Relaxed structures from a DFT study of the aqueous cleavage of the As-O bond of As(OH)2-OAs(OH)2 (a cluster model of the native oxide of a III-V compound of As) by H2O2 (keeping its O-O bond); 3 further explicit waters

They can include metastable forms and fragments. Learned potentials proposed many of the starting structures.

The reactants' complex (2 As, 12 H and 10 O atoms, singlet), relaxed in B3LYP-D4 in a continuum of water:
24
pbc="F F F"
O 0.895 -1.228 2.237
As 2.029 -1.515 0.882
O 1.002 -2.647 -0.15
O 1.536 -0.044 -0.065
As 1.471 0.124 -1.9
O -0.333 0.393 -1.996
O 1.892 1.86 -1.949
O 1.361 2.236 1.368
O 0.852 3.079 0.314
O -1.6 -0.372 1.444
O -1.463 -1.838 -0.854
O -1.514 1.983 -0.081
H -0.005 -0.917 1.949
H 1.285 -3.568 -0.015
H -0.803 -0.444 -1.752
H 1.504 2.369 -1.191
H 1.475 1.362 0.902
H -0.104 2.77 0.232
H -2.316 -0.601 2.056
H -1.728 -0.95 0.651
H -0.608 -2.284 -0.625
H -2.054 -2.524 -1.198
H -1.63 1.275 0.592
H -1.143 1.483 -0.848

The products' complex (2 As, 12 H and 10 O atoms, singlet), relaxed in B3LYP-D4 in a continuum of water:
24
pbc="F F F"
O -2.725 0.818 1.09
As -1.339 1.818 0.405
O -0.103 0.878 1.312
O -1.224 1.016 -1.22
As 2.487 -0.56 -1.193
O 3.574 -0.19 0.204
O 1.185 -1.068 -0.052
O 2.021 1.248 -1.341
O 1.126 1.385 -2.472
O 2.492 1.745 2.02
O -1.168 -1.725 -1.152
O -2.88 -1.904 0.905
H -3.569 1.279 0.943
H 0.329 0.155 0.78
H 4.482 -0.038 -0.111
H 0.41 -1.448 -0.545
H -1.262 0.023 -1.192
H 0.232 1.293 -2.037
H 2.942 1.119 1.418
H 1.543 1.576 1.842
H -1.401 -2.266 -1.921
H -1.817 -1.944 -0.43
H -2.489 -2.286 1.706
H -2.846 -0.925 1.043

An intermediate (2 As, 12 H and 10 O atoms, singlet), relaxed in B3LYP-D4 in a continuum of water:
24
pbc="F F F"
O -0.205 3.469 -0.363
As 0.523 2.398 0.818
O -1.045 1.693 1.408
O 0.918 0.961 -0.413
As 0.178 0.5 -2.179
O -0.994 -0.731 -1.626
O 1.41 -0.904 -2.344
O -2.586 1.277 -0.79
O -1.652 1.921 -1.706
O 1.62 -3.027 -0.681
O 1.602 -0.967 1.108
O -0.574 -0.632 2.818
H -0.88 2.918 -0.95
H -0.888 0.894 1.973
H -1.779 -0.243 -1.275
H 2.212 -0.573 -2.779
H -2.142 1.396 0.092
H 1.221 0.134 0.145
H 1.53 -2.316 -1.366
H 0.805 -3.547 -0.749
H 0.851 -0.989 1.742
H 1.562 -1.809 0.591
H -1.304 -1.269 2.759
H -0.383 -0.555 3.766

An intermediate (2 As, 12 H and 10 O atoms, singlet), relaxed in B3LYP-D4 in a continuum of water:
24
pbc="F F F"
O -0.941 1.462 2.724
As -1.482 1.593 0.945
O -1.863 -0.2 0.699
O 0.157 1.635 0.347
As 1.843 0.271 0.701
O 0.69 -1.06 0.059
O 1.405 0.122 2.448
O 2.689 -2.423 1.388
O 3.203 -1.126 0.975
O -2.615 -0.731 -1.853
O 0.363 1.853 -2.264
O -0.099 -0.636 -2.361
H -1.696 1.26 3.301
H -1.004 -0.678 0.601
H 1.07 -1.921 0.333
H 0.553 0.585 2.642
H 2.487 -2.29 2.333
H -2.492 -0.491 -0.896
H -3.113 0.004 -2.244
H -1.121 -0.689 -2.26
H 0.303 1.874 -1.257
H 1.273 2.106 -2.483
H 0.265 -0.897 -1.443
H 0.123 0.377 -2.433

A reactant or product on its own (1 As, 3 H and 4 O atoms, singlet), relaxed in B3LYP-D4 in a continuum of water:
8
pbc="F F F"
O 1.219 0.788 -1.13
O 0.248 1.418 -0.267
As -0.712 0.255 0.844
O 0.649 -0.781 1.407
O -1.123 -0.993 -0.388
H 0.676 0.49 -1.884
H 1.005 -0.42 2.237
H -1.962 -0.757 -0.819
